Relaxed crystal structures

Ti3SnO8 (P-4m2), relaxed in HSE06:
{"group": "P-4m2", "cell": {"a": 3.798, "c": 9.897}, "sites": [["Sn", "1a", 0, 0, 0], ["Ti", "1c", 0.5, 0.5, 0.5], ["Ti", "2g", 0, 0.5, 0.2616], ["O", "2e", 0, 0, 0.2161], ["O", "2f", 0.5, 0.5, 0.302], ["O", "2g", 0, 0.5, 0.0592], ["O", "2g", 0, 0.5, 0.4593]]}

PbHf3O8 (Immm), relaxed in HSE06:
{"group": "Immm", "cell": {"a": 6.521, "b": 6.908, "c": 6.868}, "sites": [["Hf", "2a", 0, 0, 0], ["Hf", "4f", 0.2523, 0.5, 0], ["Pb", "2b", 0, 0.5, 0.5], ["O", "4i", 0, 0, 0.3066], ["O", "4j", 0.5, 0, 0.3104], ["O", "8n", 0.2424, 0.198, 0]]}

PbHf3O8 (P2), relaxed in HSE06:
{"group": "P2", "cell": {"a": 4.935, "b": 5.797, "c": 5.271, "beta": 90.21}, "sites": [["Pb", "1a", 0, 0, 0], ["Hf", "1b", 0, 0.3621, 0.5], ["Hf", "1c", 0.5, 0.4997, 0], ["Hf", "1d", 0.5, 0.8533, 0.5], ["O", "2e", 0.2285, 0.0729, 0.3371], ["O", "2e", 0.2281, 0.2884, 0.822], ["O", "2e", 0.276, 0.5701, 0.3253], ["O", "2e", 0.2791, 0.7769, 0.8229]]}

Zr3SnO8 (Pmmm), relaxed in HSE06:
{"group": "Pmmm", "cell": {"a": 3.227, "b": 6.86, "c": 6.827}, "sites": [["Sn", "1a", 0, 0, 0], ["Zr", "1g", 0, 0.5, 0.5], ["Zr", "1f", 0.5, 0.5, 0], ["Zr", "1d", 0.5, 0, 0.5], ["O", "2q", 0, 0, 0.3038], ["O", "2r", 0, 0.5, 0.1934], ["O", "2o", 0.5, 0.192, 0], ["O", "2p", 0.5, 0.3059, 0.5]]}

Ti3GeO8 (P-4m2), relaxed in HSE06:
{"group": "P-4m2", "cell": {"a": 3.724, "c": 9.62}, "sites": [["Ge", "1a", 0, 0, 0], ["Ti", "1c", 0.5, 0.5, 0.5], ["Ti", "2g", 0, 0.5, 0.2463], ["O", "2e", 0, 0, 0.1951], ["O", "2f", 0.5, 0.5, 0.2936], ["O", "2g", 0, 0.5, 0.0404], ["O", "2g", 0, 0.5, 0.4538]]}

Zr3SnO8 (P-4m2), relaxed in HSE06:
{"group": "P-4m2", "cell": {"a": 3.979, "c": 10.688}, "sites": [["Sn", "1a", 0, 0, 0], ["Zr", "1c", 0.5, 0.5, 0.5], ["Zr", "2g", 0, 0.5, 0.2482], ["O", "2e", 0, 0, 0.1957], ["O", "2f", 0.5, 0.5, 0.2992], ["O", "2g", 0, 0.5, 0.0466], ["O", "2g", 0, 0.5, 0.4496]]}

PbHf3O8 (P-4m2), relaxed in HSE06:
{"group": "P-4m2", "cell": {"a": 4, "c": 10.855}, "sites": [["Pb", "1a", 0, 0, 0], ["Hf", "1c", 0.5, 0.5, 0.5], ["Hf", "2g", 0, 0.5, 0.2571], ["O", "2e", 0, 0, 0.2077], ["O", "2f", 0.5, 0.5, 0.3043], ["O", "2g", 0, 0.5, 0.0596], ["O", "2g", 0, 0.5, 0.4528]]}

PbHf3O8 (Pmmm), relaxed in HSE06:
{"group": "Pmmm", "cell": {"a": 3.249, "b": 6.905, "c": 6.888}, "sites": [["Pb", "1a", 0, 0, 0], ["Hf", "1g", 0, 0.5, 0.5], ["Hf", "1f", 0.5, 0.5, 0], ["Hf", "1d", 0.5, 0, 0.5], ["O", "2q", 0, 0, 0.3113], ["O", "2r", 0, 0.5, 0.1937], ["O", "2o", 0.5, 0.2002, 0], ["O", "2p", 0.5, 0.3063, 0.5]]}

Zr3SnO8 (P2), relaxed in HSE06:
{"group": "P2", "cell": {"a": 4.926, "b": 5.713, "c": 5.22, "beta": 89.25}, "sites": [["Sn", "1a", 0, 0, 0], ["Zr", "1b", 0, 0.3598, 0.5], ["Zr", "1c", 0.5, 0.4932, 0], ["Zr", "1d", 0.5, 0.861, 0.5], ["O", "2e", 0.2239, 0.066, 0.3207], ["O", "2e", 0.226, 0.2746, 0.8227], ["O", "2e", 0.2815, 0.5677, 0.3292], ["O", "2e", 0.2678, 0.7775, 0.8284]]}

Zr3SnO8 (P1), relaxed in HSE06:
{"group": "P1", "cell": {"a": 5.153, "b": 5.105, "c": 5.408, "alpha": 89.62, "beta": 97.1, "gamma": 88.17}, "sites": [["Sn", "1a", 0.275, 0.04, 0.208], ["Zr", "1a", 0.7495, 0.5521, 0.3092], ["Zr", "1a", 0.7441, 0.9872, 0.8016], ["Zr", "1a", 0.2879, 0.4854, 0.7332], ["O", "1a", 0.0979, 0.3231, 0.3908], ["O", "1a", 0.9605, 0.8139, 0.1356], ["O", "1a", 0.9643, 0.7235, 0.6341], ["O", "1a", 0.0776, 0.2126, 0.8857], ["O", "1a", 0.4764, 0.8078, 0.48], ["O", "1a", 0.5611, 0.26, 0.077], ["O", "1a", 0.5996, 0.3101, 0.5907], ["O", "1a", 0.477, 0.7599, 0.9832]]}

Zr3SnO8 (Pc), relaxed in HSE06:
{"group": "Pc", "cell": {"a": 10.303, "b": 5.105, "c": 5.397, "beta": 97.45}, "sites": [["Sn", "2a", 0.1375, 0.7725, 0.208], ["Zr", "2a", 0.3714, 0.2825, 0.3168], ["Zr", "2a", 0.6418, 0.7849, 0.2282], ["Zr", "2a", 0.8694, 0.2836, 0.2972], ["O", "2a", 0.0456, 0.0627, 0.3751], ["O", "2a", 0.481, 0.5447, 0.1467], ["O", "2a", 0.2322, 0.5354, 0.4854], ["O", "2a", 0.2955, -0.0425, 0.1124], ["O", "2a", 0.5391, 0.0561, 0.3943], ["O", "2a", 0.9736, 0.5606, 0.1407], ["O", "2a", 0.7363, 0.505, 0.4831], ["O", "2a", 0.7823, 0.0011, 0.0448]]}
